Relaxed structures: LaNi4Ge

In LaNi4Ge, every Ge atom was replaced by Co or Pb. Each began in the structure of LaNi4Ge, and the atoms and the lattice relaxed within its symmetry.

LaNi4Co (Cmmm), spin-polarized, relaxed in PBEsol (VASP):
{"group": "Cmmm", "cell": {"a": 4.989, "b": 8.422, "c": 3.919}, "sites": [["Co", "2c", 0, 0.5, 0.5], ["La", "2a", 0, 0, 0], ["Ni", "4f", 0.25, 0.25, 0.5], ["Ni", "4i", 0, 0.3385, 0]]}

LaNi4Pb (Cmmm), held on the lattice of LaNi4Ge, relaxed in PBEsol (VASP):
{"group": "Cmmm", "cell": {"a": 5.123, "b": 8.344, "c": 4.001}, "sites": [["La", "2a", 0, 0, 0], ["Ni", "4f", 0.25, 0.25, 0.5], ["Ni", "4i", 0, 0.3035, 0], ["Pb", "2c", 0, 0.5, 0.5]]}
